Relaxed structures: I4/mcm CuAl2(110) on F-43m ZnSe(100)

5 cells of CuAl2(110) on 6 of ZnSe(100), with [1-13] along [01-1]; the film is strained by −1.3% and −4.5% in the plane and +2.3% along its normal. The learned potential PET-MAD placed the film on the substrate, for up to three pairs of terminations. DFT then relaxed up to 6 Å on each side of the interface, with the rest of the substrate held and the rest of the film rigid, and the same atoms of each slab alone.

The interface (60 Al, 30 Cu, 42 Se and 42 Zn atoms), relaxed in r2SCAN+rVV10:
174
Lattice="0 7.9828 0 -11.9743 -3.9914 0 0 0 44.8" pbc="T T F"
Zn -9.984 -1.989 6.828
Zn -5.993 2.002 6.828
Zn -2.001 5.994 6.828
Se -7.745 -1.995 6.947
Se -11.737 1.996 6.947
Se -3.754 1.996 6.947
Se -8.229 1.996 6.952
Se -0.247 1.997 6.952
Se -4.238 5.988 6.952
Zn -7.986 -0.001 8.414
Zn -3.996 0.002 8.415
Zn -0.004 -0.001 8.414
Zn -7.988 3.993 8.415
Zn -3.995 3.991 8.414
Zn -0.005 3.993 8.415
Se -9.983 -0.011 9.842
Se -5.991 0.011 9.843
Se -2.001 -0.011 9.842
Se -9.983 4.002 9.843
Se -5.992 3.98 9.842
Se -2 4.002 9.843
Zn -9.979 -1.996 11.255
Zn -5.987 -1.996 11.255
Zn -9.979 1.996 11.255
Zn -5.987 1.996 11.255
Zn -1.996 1.996 11.255
Zn -1.996 5.987 11.255
Se -7.983 -1.996 12.666
Se -7.983 1.996 12.666
Se -3.991 1.996 12.666
Se 0 1.996 12.666
Se -3.991 5.987 12.666
Se 0 5.987 12.666
Zn -7.983 0 14.077
Zn -3.991 0 14.077
Zn 0 0 14.077
Zn -7.983 3.991 14.077
Zn -3.991 3.991 14.077
Zn 0 3.991 14.077
Se -9.979 0 15.488
Se -5.987 0 15.488
Se -1.996 0 15.488
Se -9.979 3.991 15.488
Se -5.987 3.991 15.488
Se -1.996 3.991 15.488
Zn -9.979 -1.996 16.899
Zn -5.987 -1.996 16.899
Zn -9.979 1.996 16.899
Zn -5.987 1.996 16.899
Zn -1.996 1.996 16.899
Zn -1.996 5.987 16.899
Se -7.983 -1.996 18.311
Se -7.983 1.996 18.311
Se -3.991 1.996 18.311
Se 0 1.996 18.311
Se -3.991 5.987 18.311
Se 0 5.987 18.311
Zn -11.945 0.016 19.718
Zn -8.001 0.004 19.714
Zn -4.013 -0.012 19.709
Zn -7.983 3.987 19.703
Zn -3.989 4.005 19.718
Zn 0.001 7.966 19.726
Se -2.022 -0.084 21.104
Se -6.007 0.097 21.125
Se -9.956 3.858 21.117
Se -1.978 4.01 21.099
Se -6.004 4.117 21.11
Se -9.965 -0.046 21.155
Zn -1.972 1.958 22.428
Zn -10.057 -2.12 22.475
Zn -6.122 -1.875 22.538
Zn -5.854 2.119 22.497
Zn -9.888 1.918 22.633
Zn -2.018 5.949 22.595
Se -0.049 1.445 23.805
Se -3.873 2.451 23.843
Se -8.177 -1.777 23.996
Se -11.941 1.666 23.98
Se -7.786 2.138 24.007
Se -4.12 6.203 23.961
Zn -3.978 0.423 25.049
Zn -0.249 3.422 25.055
Zn -7.32 4.265 25.213
Al -9.335 -2.092 26.408
Al -7.058 1.75 26.38
Al -11.8 1.92 26.428
Al -4.532 5.778 26.382
Al -2.216 1.864 26.665
Cu -11.737 -2.124 27.109
Cu -6.954 -2.155 27.203
Cu -4.659 1.8 27.158
Cu -5.827 3.805 27.156
Cu -10.532 3.871 27.241
Cu -8.195 -0.159 27.35
Cu -3.385 -0.169 27.308
Cu -9.408 1.836 27.253
Cu -1.014 3.86 27.292
Cu -2.192 5.839 27.3
Al -5.788 -0.192 27.971
Al -10.59 -0.137 27.974
Al -0.948 -0.145 27.994
Al -8.187 3.821 28.01
Al -3.457 3.847 27.993
Al -10.569 -2.782 29.384
Al -8.221 -1.552 29.393
Al -8.159 1.225 29.416
Al -3.38 1.228 29.384
Al -10.602 2.475 29.398
Al -5.825 2.469 29.362
Al -1.022 2.458 29.377
Al -5.783 5.181 29.378
Al -0.96 5.207 29.409
Al -3.453 6.449 29.404
Al -10.591 -0.158 30.73
Al -5.804 -0.176 30.729
Al -0.994 -0.158 30.726
Al -8.192 3.82 30.744
Al -3.416 3.821 30.715
Cu -3.396 -0.161 31.535
Cu -5.796 3.826 31.541
Cu -1.025 3.824 31.541
Cu -11.782 -2.154 31.578
Cu -7 -2.165 31.584
Cu -8.196 -0.169 31.55
Cu -9.391 1.827 31.596
Cu -4.61 1.822 31.576
Cu -10.585 3.828 31.557
Cu -2.209 5.824 31.58
Al -9.392 -2.163 32.41
Al -11.786 1.828 32.41
Al -6.997 1.828 32.41
Al -2.207 1.828 32.41
Al -4.602 5.82 32.41
Al -11.815 -3.538 33.728
Al -11.755 -0.782 33.729
Al -6.965 -0.782 33.729
Al -9.42 0.454 33.728
Al -4.631 0.454 33.728
Al -9.36 3.209 33.729
Al -4.57 3.209 33.729
Al -7.026 4.445 33.728
Al -2.236 4.445 33.728
Al -2.175 7.201 33.729
Al -9.397 -2.163 35.113
Al -11.791 1.828 35.113
Al -7.002 1.828 35.113
Al -2.212 1.828 35.113
Al -4.607 5.82 35.113
Cu -11.793 -2.163 35.857
Cu -7.003 -2.163 35.857
Cu -8.2 -0.168 35.874
Cu -3.41 -0.168 35.874
Cu -9.398 1.828 35.857
Cu -4.608 1.828 35.857
Cu -10.595 3.824 35.874
Cu -5.805 3.824 35.874
Cu -1.015 3.824 35.874
Cu -2.213 5.82 35.857
Al -10.595 -0.168 36.863
Al -5.806 -0.168 36.863
Al -1.016 -0.168 36.863
Al -8.2 3.823 36.863
Al -3.411 3.823 36.863
Al -10.596 -2.803 38.055
Al -8.211 -1.523 38.054
Al -8.201 1.189 38.055
Al -3.411 1.189 38.055
Al -10.606 2.468 38.054
Al -5.816 2.468 38.054
Al -1.026 2.468 38.054
Al -5.806 5.18 38.055
Al -1.016 5.18 38.055
Al -3.421 6.46 38.054

The strained slab of I4/mcm CuAl2(110) alone (60 Al and 30 Cu atoms), relaxed in r2SCAN+rVV10:
90
Lattice="0 7.9828 0 -11.9743 -3.9914 0 0 0 25.6" pbc="T T F"
Al -9.402 -2.157 7.025
Al -11.797 1.834 7.025
Al -7.007 1.834 7.025
Al -2.218 1.834 7.025
Al -4.612 5.825 7.025
Cu -11.797 -2.157 7.607
Cu -7.007 -2.157 7.607
Cu -9.402 1.834 7.607
Cu -4.612 1.834 7.607
Cu -2.218 5.826 7.607
Cu -8.205 -0.161 7.653
Cu -3.415 -0.162 7.653
Cu -10.6 3.83 7.653
Cu -5.81 3.83 7.653
Cu -1.02 3.83 7.653
Al -10.6 -0.161 8.426
Al -5.81 -0.161 8.426
Al -1.02 -0.162 8.426
Al -8.205 3.83 8.426
Al -3.415 3.83 8.426
Al -10.576 -2.782 9.781
Al -8.227 -1.533 9.781
Al -8.181 1.21 9.781
Al -3.392 1.21 9.781
Al -10.622 2.459 9.781
Al -5.832 2.459 9.781
Al -1.043 2.459 9.781
Al -5.787 5.201 9.781
Al -0.997 5.201 9.781
Al -3.437 6.45 9.781
Al -10.599 -0.162 11.143
Al -5.809 -0.162 11.143
Al -1.02 -0.162 11.143
Al -8.204 3.83 11.143
Al -3.414 3.83 11.143
Cu -8.205 -0.162 11.938
Cu -3.415 -0.162 11.938
Cu -10.599 3.829 11.938
Cu -5.81 3.829 11.938
Cu -1.02 3.83 11.938
Cu -11.796 -2.157 11.977
Cu -7.007 -2.157 11.977
Cu -9.402 1.834 11.977
Cu -4.612 1.834 11.977
Cu -2.217 5.826 11.977
Al -9.402 -2.158 12.805
Al -11.796 1.833 12.805
Al -7.007 1.834 12.805
Al -2.217 1.833 12.805
Al -4.612 5.825 12.805
Al -11.825 -3.533 14.123
Al -11.765 -0.777 14.124
Al -6.975 -0.777 14.124
Al -9.43 0.459 14.123
Al -4.641 0.459 14.123
Al -9.37 3.215 14.124
Al -4.58 3.214 14.124
Al -7.036 4.45 14.123
Al -2.246 4.45 14.123
Al -2.185 7.206 14.124
Al -9.407 -2.158 15.508
Al -11.801 1.833 15.508
Al -7.012 1.833 15.508
Al -2.222 1.833 15.508
Al -4.617 5.825 15.508
Cu -11.803 -2.158 16.252
Cu -7.013 -2.158 16.252
Cu -8.21 -0.163 16.268
Cu -3.42 -0.163 16.268
Cu -9.408 1.833 16.252
Cu -4.618 1.833 16.252
Cu -10.605 3.829 16.268
Cu -5.815 3.829 16.268
Cu -1.025 3.829 16.268
Cu -2.223 5.825 16.252
Al -10.605 -0.163 17.257
Al -5.816 -0.163 17.257
Al -1.026 -0.163 17.257
Al -8.21 3.828 17.257
Al -3.421 3.828 17.257
Al -10.606 -2.798 18.45
Al -8.221 -1.518 18.448
Al -8.211 1.194 18.45
Al -3.421 1.194 18.45
Al -10.616 2.473 18.448
Al -5.826 2.473 18.448
Al -1.036 2.473 18.448
Al -5.816 5.185 18.45
Al -1.026 5.185 18.45
Al -3.431 6.465 18.448

The interface (60 Al, 30 Cu, 42 Se and 42 Zn atoms), relaxed in r2SCAN+rVV10:
174
Lattice="0 7.9828 0 -11.9743 -3.9914 0 0 0 44.8" pbc="T T F"
Zn -9.984 -1.989 6.813
Zn -5.993 2.002 6.813
Zn -2.001 5.994 6.813
Se -7.745 -1.995 6.932
Se -11.737 1.996 6.932
Se -8.229 1.996 6.936
Se -3.754 1.996 6.932
Se -0.247 1.997 6.936
Se -4.238 5.988 6.936
Zn -7.986 -0.001 8.399
Zn -3.996 0.002 8.399
Zn -0.004 -0.001 8.399
Zn -7.988 3.993 8.399
Zn -3.995 3.991 8.399
Zn -0.005 3.993 8.399
Se -9.983 -0.011 9.827
Se -5.991 0.011 9.828
Se -2.001 -0.011 9.827
Se -9.983 4.002 9.828
Se -5.992 3.98 9.827
Se -2 4.002 9.828
Zn -9.979 -1.996 11.24
Zn -5.987 -1.996 11.24
Zn -9.979 1.996 11.24
Zn -5.987 1.996 11.24
Zn -1.996 1.996 11.24
Zn -1.996 5.987 11.24
Se -7.983 -1.996 12.651
Se -7.983 1.996 12.651
Se -3.991 1.996 12.651
Se 0 1.996 12.651
Se -3.991 5.987 12.651
Se 0 5.987 12.651
Zn -7.983 0 14.062
Zn -3.991 0 14.062
Zn 0 0 14.062
Zn -7.983 3.991 14.062
Zn -3.991 3.991 14.062
Zn 0 3.991 14.062
Se -9.979 0 15.473
Se -5.987 0 15.473
Se -1.996 0 15.473
Se -9.979 3.991 15.473
Se -5.987 3.991 15.473
Se -1.996 3.991 15.473
Zn -9.979 -1.996 16.884
Zn -5.987 -1.996 16.884
Zn -9.979 1.996 16.884
Zn -5.987 1.996 16.884
Zn -1.996 1.996 16.884
Zn -1.996 5.987 16.884
Se -7.983 -1.996 18.296
Se -7.983 1.996 18.296
Se -3.991 1.996 18.296
Se 0 1.996 18.296
Se -3.991 5.987 18.296
Se 0 5.987 18.296
Zn -11.96 -0.003 19.689
Zn -7.999 -0.003 19.696
Zn -3.989 0 19.698
Zn -11.953 3.995 19.696
Zn -7.991 3.994 19.689
Zn -3.988 3.991 19.727
Se -9.984 -0.021 21.11
Se -5.998 -0.003 21.09
Se -1.978 0 21.09
Se -9.967 4.01 21.11
Se -6.022 4.005 21.111
Se -1.954 3.976 21.111
Zn -5.976 -1.972 22.518
Zn -9.974 1.994 22.482
Zn -5.994 1.985 22.494
Zn -1.998 1.969 22.519
Zn -1.979 5.995 22.495
Zn -9.974 -1.997 22.555
Se -8.02 1.88 23.923
Se -11.927 2.108 23.924
Se -3.999 2.206 23.867
Se -3.974 5.772 23.867
Se -11.938 -2.15 24.021
Se -8.008 -1.846 24.019
Zn -3.987 -0.002 24.668
Zn -7.7 3.973 25.085
Zn -0.272 4.005 25.084
Al -8.743 1.365 26.538
Al -11.201 2.619 26.539
Al -11.151 -2.62 26.565
Al -8.791 -1.378 26.564
Al -3.952 1.36 26.828
Al -1.738 2.713 26.848
Al -6.232 5.263 26.848
Al -4.017 6.616 26.827
Al -6.411 2.6 26.901
Al -1.559 5.375 26.902
Al -11.145 0.025 27.747
Al -8.799 3.959 27.747
Al -6.398 -0.014 27.826
Al -1.572 0.006 27.826
Al -3.985 3.988 27.983
Cu -7.612 -2.022 28.837
Cu -8.798 -0.014 28.818
Cu -0.357 2.014 28.836
Cu -11.146 3.997 28.817
Cu -9.972 1.992 28.899
Cu -3.985 -0.004 28.97
Cu -5.18 1.973 29.004
Cu -6.387 3.976 29.009
Cu -1.583 3.998 29.009
Cu -2.79 6.001 29.005
Al -9.972 -2 29.677
Al -7.597 1.955 29.67
Al -2.757 1.978 29.727
Al -5.213 5.996 29.727
Al -0.373 6.02 29.671
Al -7.577 -0.634 31.041
Al -0.392 0.624 31.041
Al -2.74 -0.604 31.122
Al -9.991 0.624 31.074
Al -5.228 0.594 31.122
Al -9.952 3.358 31.074
Al -5.148 3.378 31.117
Al -0.345 3.37 31.099
Al -7.623 4.604 31.099
Al -2.82 4.595 31.117
Al -9.97 -2.001 32.43
Al -7.576 1.99 32.43
Al -2.786 1.99 32.43
Al -5.181 5.982 32.43
Al -0.391 5.982 32.43
Cu -7.577 -2.001 33.247
Cu -9.972 1.99 33.247
Cu -5.182 1.99 33.247
Cu -0.393 1.99 33.247
Cu -2.788 5.981 33.247
Cu -8.774 -0.006 33.264
Cu -3.985 -0.006 33.264
Cu -11.169 3.986 33.264
Cu -6.38 3.986 33.264
Cu -1.59 3.986 33.264
Al -11.169 -0.005 34.064
Al -6.379 -0.005 34.064
Al -1.589 -0.005 34.064
Al -8.774 3.986 34.064
Al -3.984 3.986 34.064
Al -11.151 -2.621 35.4
Al -8.786 -1.378 35.401
Al -8.756 1.37 35.4
Al -3.966 1.37 35.4
Al -11.181 2.614 35.401
Al -6.391 2.614 35.401
Al -1.601 2.614 35.401
Al -6.361 5.362 35.4
Al -1.572 5.362 35.4
Al -3.996 6.605 35.401
Al -11.167 -0.003 36.761
Al -6.377 -0.003 36.761
Al -1.587 -0.003 36.761
Al -8.772 3.988 36.761
Al -3.982 3.988 36.761
Cu -8.772 -0.005 37.514
Cu -3.982 -0.006 37.514
Cu -11.167 3.986 37.514
Cu -6.377 3.986 37.514
Cu -1.587 3.986 37.514
Cu -7.574 -2.002 37.578
Cu -9.969 1.99 37.578
Cu -5.179 1.99 37.578
Cu -0.39 1.99 37.578
Cu -2.784 5.981 37.578
Al -9.968 -2.001 38.081
Al -7.573 1.991 38.081
Al -2.784 1.991 38.081
Al -5.178 5.982 38.081
Al -0.389 5.982 38.081

The strained slab of I4/mcm CuAl2(110) alone (60 Al and 30 Cu atoms), relaxed in r2SCAN+rVV10:
90
Lattice="0 7.9828 0 -11.9743 -3.9914 0 0 0 25.6" pbc="T T F"
Al -11.149 -2.643 7.117
Al -8.792 -1.357 7.117
Al -8.754 1.349 7.117
Al -3.964 1.349 7.117
Al -11.187 2.634 7.117
Al -6.397 2.634 7.117
Al -1.608 2.634 7.117
Al -6.359 5.34 7.117
Al -1.569 5.34 7.117
Al -4.003 6.626 7.117
Al -11.168 -0.004 8.238
Al -6.378 -0.004 8.238
Al -1.588 -0.005 8.238
Al -8.773 3.987 8.238
Al -3.983 3.987 8.239
Cu -7.576 -2 9.32
Cu -8.773 -0.004 9.302
Cu -3.983 -0.004 9.302
Cu -9.97 1.991 9.32
Cu -5.181 1.991 9.32
Cu -0.391 1.991 9.32
Cu -11.167 3.987 9.302
Cu -6.377 3.987 9.303
Cu -1.588 3.987 9.303
Cu -2.786 5.983 9.32
Al -9.97 -2 10.046
Al -7.575 1.992 10.046
Al -2.786 1.991 10.046
Al -5.181 5.983 10.046
Al -0.391 5.983 10.046
Al -7.543 -0.623 11.463
Al -2.753 -0.623 11.463
Al -10.001 0.611 11.464
Al -5.211 0.611 11.464
Al -0.421 0.611 11.464
Al -9.937 3.369 11.464
Al -5.148 3.369 11.463
Al -0.358 3.369 11.463
Al -7.606 4.603 11.464
Al -2.816 4.603 11.464
Al -9.967 -2.002 12.798
Al -7.573 1.989 12.798
Al -2.783 1.989 12.798
Al -5.178 5.98 12.798
Al -0.388 5.98 12.798
Cu -7.574 -2.002 13.615
Cu -8.771 -0.007 13.632
Cu -3.982 -0.007 13.632
Cu -9.969 1.989 13.615
Cu -5.179 1.989 13.615
Cu -0.39 1.989 13.615
Cu -11.166 3.985 13.632
Cu -6.377 3.985 13.632
Cu -1.587 3.985 13.632
Cu -2.784 5.98 13.615
Al -11.166 -0.006 14.432
Al -6.376 -0.006 14.432
Al -1.586 -0.006 14.432
Al -8.771 3.985 14.432
Al -3.981 3.985 14.432
Al -11.148 -2.622 15.768
Al -8.783 -1.379 15.769
Al -8.753 1.369 15.768
Al -3.963 1.369 15.768
Al -11.177 2.612 15.769
Al -6.388 2.612 15.769
Al -1.598 2.612 15.769
Al -6.358 5.361 15.768
Al -1.569 5.361 15.768
Al -3.993 6.604 15.769
Al -11.164 -0.004 17.129
Al -6.374 -0.005 17.129
Al -1.584 -0.004 17.129
Al -8.769 3.987 17.129
Al -3.979 3.987 17.129
Cu -7.571 -2.003 17.945
Cu -8.769 -0.007 17.882
Cu -3.979 -0.007 17.882
Cu -9.966 1.989 17.945
Cu -5.176 1.989 17.945
Cu -0.386 1.989 17.945
Cu -11.164 3.985 17.882
Cu -6.374 3.985 17.882
Cu -1.584 3.985 17.882
Cu -2.781 5.98 17.945
Al -9.965 -2.002 18.449
Al -7.57 1.99 18.449
Al -2.781 1.99 18.449
Al -5.175 5.981 18.449
Al -0.386 5.981 18.449

The interface (60 Al, 30 Cu, 42 Se and 42 Zn atoms), relaxed in r2SCAN+rVV10:
174
Lattice="0 7.9828 0 -11.9743 -3.9914 0 0 0 46.08" pbc="T T F"
Se -7.993 1.993 6.783
Se -0.01 1.993 6.783
Se -4.001 5.985 6.783
Zn -3.992 -0.492 8.505
Zn -7.986 0.492 8.509
Zn -0.003 0.492 8.509
Zn -7.983 3.499 8.505
Zn -0.001 3.499 8.505
Zn -3.995 4.484 8.509
Se -9.984 0.002 9.829
Se -5.989 0.002 9.826
Se -2.001 0.002 9.829
Se -9.98 3.993 9.826
Se -5.992 3.994 9.829
Se -1.997 3.993 9.826
Zn -9.957 -1.994 11.256
Zn -6.007 -1.992 11.258
Zn -9.999 1.999 11.258
Zn -5.965 1.998 11.256
Zn -2.016 1.999 11.258
Zn -1.974 5.989 11.256
Se -7.983 -1.996 12.663
Se -7.983 1.996 12.663
Se -3.991 1.996 12.663
Se 0 1.996 12.663
Se -3.991 5.987 12.663
Se 0 5.987 12.663
Zn -7.983 0 14.074
Zn -3.991 0 14.074
Zn 0 0 14.074
Zn -7.983 3.991 14.074
Zn -3.991 3.991 14.074
Zn 0 3.991 14.074
Se -9.979 0 15.485
Se -5.987 0 15.485
Se -1.996 0 15.485
Se -9.979 3.991 15.485
Se -5.987 3.991 15.485
Se -1.996 3.991 15.485
Zn -9.979 -1.996 16.896
Zn -5.987 -1.996 16.896
Zn -9.979 1.996 16.896
Zn -5.987 1.996 16.896
Zn -1.996 1.996 16.896
Zn -1.996 5.987 16.896
Se -7.983 -1.996 18.307
Se -7.983 1.996 18.307
Se -3.991 1.996 18.307
Se 0 1.996 18.307
Se -3.991 5.987 18.307
Se 0 5.987 18.307
Zn -7.983 0 19.718
Zn -3.991 0 19.718
Zn 0 0 19.718
Zn -7.983 3.991 19.718
Zn -3.991 3.991 19.718
Zn 0 3.991 19.718
Se -10.008 -0.036 21.112
Se -5.947 0.047 21.106
Se -9.995 3.955 21.089
Se -5.973 4.045 21.113
Se -1.991 3.991 21.144
Se -1.997 0.017 21.191
Zn -10.073 -2.057 22.497
Zn -5.841 -1.937 22.505
Zn -10.096 1.976 22.493
Zn -5.882 2.048 22.494
Zn -1.94 2.042 22.633
Zn -1.975 5.965 22.586
Se -7.949 -1.818 23.721
Se -7.986 1.871 23.734
Se -3.988 2.246 24.025
Se -0.006 5.838 24.049
Se -11.938 -2.144 24.073
Se -3.951 6.045 24.072
Zn -8.204 4.022 24.545
Zn -8.741 0.008 25.385
Zn -3.91 0.179 25.367
Zn -11.162 -0.116 25.486
Zn -0.386 7.743 25.57
Zn -4.01 4.154 25.732
Se -6.352 0.108 26.176
Se -9.706 4.123 26.373
Se -1.39 2.996 26.998
Al -2.339 0.718 27.235
Al -1.285 6.47 27.863
Al -3.814 5.561 28.025
Al -6.409 -1.378 28.061
Al -10.997 1.285 28.07
Al -6.376 1.581 28.099
Al -4.092 2.8 28.071
Al -8.755 -2.453 28.153
Al -11.242 -1.36 28.244
Al -8.838 2.651 28.157
Al -6.412 4.086 29.198
Al -8.805 0.075 29.275
Al -4.057 0.183 29.271
Al -1.613 4.071 29.323
Al -11.136 3.99 29.374
Cu -1.609 0.119 29.798
Cu -6.424 0.09 30.141
Cu -8.755 4.072 30.215
Cu -3.967 4.117 30.158
Cu -5.162 6.111 30.161
Cu -9.978 -1.942 30.316
Cu -11.22 0.056 30.272
Cu -7.585 2.075 30.308
Cu -2.828 2.082 30.27
Cu -0.426 6.071 30.278
Al -7.548 -1.924 31.047
Al -9.979 2.043 31.038
Al -0.461 2.024 30.986
Al -5.2 2.115 31.014
Al -2.799 6.178 30.985
Al -2.829 0.721 32.342
Al -0.409 7.437 32.345
Al -10.033 -3.329 32.4
Al -9.969 -0.546 32.414
Al -5.165 -0.513 32.363
Al -7.635 0.684 32.395
Al -7.535 3.471 32.404
Al -2.779 3.471 32.384
Al -5.21 4.722 32.358
Al -0.466 4.694 32.411
Al -7.598 -1.917 33.722
Al -9.992 2.075 33.722
Al -5.203 2.075 33.722
Al -0.413 2.075 33.722
Al -2.808 6.066 33.722
Cu -9.994 -1.917 34.539
Cu -7.599 2.074 34.539
Cu -2.809 2.074 34.539
Cu -5.204 6.066 34.539
Cu -0.415 6.066 34.539
Cu -11.191 0.079 34.556
Cu -6.402 0.079 34.556
Cu -1.612 0.079 34.556
Cu -8.796 4.07 34.556
Cu -4.007 4.07 34.556
Al -8.796 0.079 35.356
Al -4.006 0.079 35.356
Al -11.191 4.071 35.356
Al -6.401 4.071 35.356
Al -1.611 4.071 35.356
Al -8.778 -2.537 36.692
Al -11.202 -1.293 36.693
Al -6.413 -1.293 36.693
Al -11.173 1.455 36.692
Al -6.383 1.455 36.692
Al -1.594 1.455 36.692
Al -8.807 2.698 36.693
Al -4.018 2.698 36.693
Al -3.988 5.446 36.692
Al -1.623 6.689 36.693
Al -8.794 0.081 38.054
Al -4.004 0.081 38.054
Al -11.189 4.072 38.054
Al -6.399 4.072 38.054
Al -1.609 4.072 38.054
Cu -11.189 0.079 38.806
Cu -6.399 0.079 38.806
Cu -1.609 0.079 38.806
Cu -8.794 4.07 38.806
Cu -4.004 4.07 38.806
Cu -9.991 -1.917 38.87
Cu -7.596 2.074 38.87
Cu -2.806 2.074 38.87
Cu -5.201 6.066 38.87
Cu -0.411 6.065 38.87
Al -7.595 -1.916 39.373
Al -9.99 2.075 39.373
Al -5.2 2.075 39.373
Al -0.411 2.075 39.373
Al -2.806 6.067 39.373
